Relaxed crystal structures

Ni5Be6 (Immm), relaxed in r2SCAN:
{"group": "Immm", "cell": {"a": 3.668, "b": 5.021, "c": 10.927}, "sites": [["Be", "4g", 0, 0.2735, 0], ["Be", "8l", 0, 0.236, 0.339], ["Ni", "2b", 0, 0.5, 0.5], ["Ni", "4i", 0, 0, 0.1596], ["Ni", "4j", 0.5, 0, 0.325]]}

Ta3Ni4Si4 (Immm), relaxed in r2SCAN:
{"group": "Immm", "cell": {"a": 3.717, "b": 6.277, "c": 12.247}, "sites": [["Ta", "2b", 0, 0.5, 0.5], ["Ta", "4i", 0, 0, 0.3796], ["Ni", "8l", 0, 0.1985, 0.1743], ["Si", "4j", 0.5, 0, 0.2156], ["Si", "4g", 0, 0.3039, 0]]}

Ti3Ni4Si4 (Immm), relaxed in r2SCAN:
{"group": "Immm", "cell": {"a": 3.707, "b": 6.271, "c": 12.106}, "sites": [["Ti", "2b", 0, 0.5, 0.5], ["Ti", "4i", 0, 0, 0.3766], ["Ni", "8l", 0, 0.2002, 0.1772], ["Si", "4j", 0.5, 0, 0.2144], ["Si", "4g", 0, 0.3066, 0]]}

Ta3Ni4Be2Si2 (Immm), relaxed in r2SCAN:
{"group": "Immm", "cell": {"a": 3.616, "b": 6.19, "c": 12.008}, "sites": [["Ta", "2b", 0, 0.5, 0.5], ["Ta", "4i", 0, 0, 0.3703], ["Ni", "8l", 0, 0.1992, 0.1792], ["Be", "4j", 0.5, 0, 0.2135], ["Si", "4g", 0, 0.3046, 0]]}

Ni5Be4Si2 (Immm), relaxed in r2SCAN:
{"group": "Immm", "cell": {"a": 3.656, "b": 5.363, "c": 11.02}, "sites": [["Si", "4g", 0, 0.2731, 0], ["Be", "8l", 0, 0.2365, 0.3389], ["Ni", "2b", 0, 0.5, 0.5], ["Ni", "4i", 0, 0, 0.166], ["Ni", "4j", 0.5, 0, 0.3235]]}

Co2Ni3Be4Si2 (Immm), relaxed in r2SCAN:
{"group": "Immm", "cell": {"a": 3.69, "b": 5.233, "c": 11.129}, "sites": [["Si", "4g", 0, 0.2695, 0], ["Be", "8l", 0, 0.2422, 0.3347], ["Ni", "2b", 0, 0.5, 0.5], ["Co", "4i", 0, 0, 0.1636], ["Ni", "4j", 0.5, 0, 0.3252]]}

Ni3Ru2Al6 (Immm), relaxed in r2SCAN:
{"group": "Immm", "cell": {"a": 4.109, "b": 5.709, "c": 12.315}, "sites": [["Al", "4g", 0, 0.2682, 0], ["Al", "8l", 0, 0.2427, 0.3366], ["Ni", "2b", 0, 0.5, 0.5], ["Ru", "4i", 0, 0, 0.1616], ["Ni", "4j", 0.5, 0, 0.328]]}

Ni3Os2Al6 (Immm), relaxed in r2SCAN:
{"group": "Immm", "cell": {"a": 4.133, "b": 5.722, "c": 12.361}, "sites": [["Al", "4g", 0, 0.2701, 0], ["Al", "8l", 0, 0.243, 0.3359], ["Ni", "2b", 0, 0.5, 0.5], ["Os", "4i", 0, 0, 0.1611], ["Ni", "4j", 0.5, 0, 0.3277]]}

Ni3Ru2Al6 (Immm), relaxed in LDA:
{"group": "Immm", "cell": {"a": 4.066, "b": 5.652, "c": 12.184}, "sites": [["Al", "4g", 0, 0.2688, 0], ["Al", "8l", 0, 0.242, 0.3371], ["Ni", "2b", 0, 0.5, 0.5], ["Ru", "4i", 0, 0, 0.1615], ["Ni", "4j", 0.5, 0, 0.3275]]}

Ni5Be4Si2 (Immm), relaxed in LDA:
{"group": "Immm", "cell": {"a": 3.609, "b": 5.313, "c": 10.896}, "sites": [["Si", "4g", 0, 0.273, 0], ["Be", "8l", 0, 0.2367, 0.3385], ["Ni", "2b", 0, 0.5, 0.5], ["Ni", "4i", 0, 0, 0.1663], ["Ni", "4j", 0.5, 0, 0.323]]}

Ni3Ru2Al6 (I4/mmm), relaxed in r2SCAN:
{"group": "I4/mmm", "cell": {"a": 3.011, "c": 30.693}, "sites": [["Ni", "2a", 0, 0, 0], ["Ni", "4e", 0, 0, 0.0868], ["Ru", "4e", 0, 0, 0.1805], ["Al", "4e", 0, 0, 0.4561], ["Al", "4e", 0, 0, 0.3668], ["Al", "4e", 0, 0, 0.2769]]}

Ni3Ru2Al6 (P-3m1), relaxed in r2SCAN:
{"group": "P-3m1", "cell": {"a": 4.094, "c": 9.96}, "sites": [["Ni", "1b", 0, 0, 0.5], ["Ni", "2d", "1/3", "2/3", 0.83], ["Ru", "2d", "1/3", "2/3", 0.3295], ["Al", "2d", "1/3", "2/3", 0.0731], ["Al", "2c", 0, 0, 0.2375], ["Al", "2d", "1/3", "2/3", 0.5836]]}
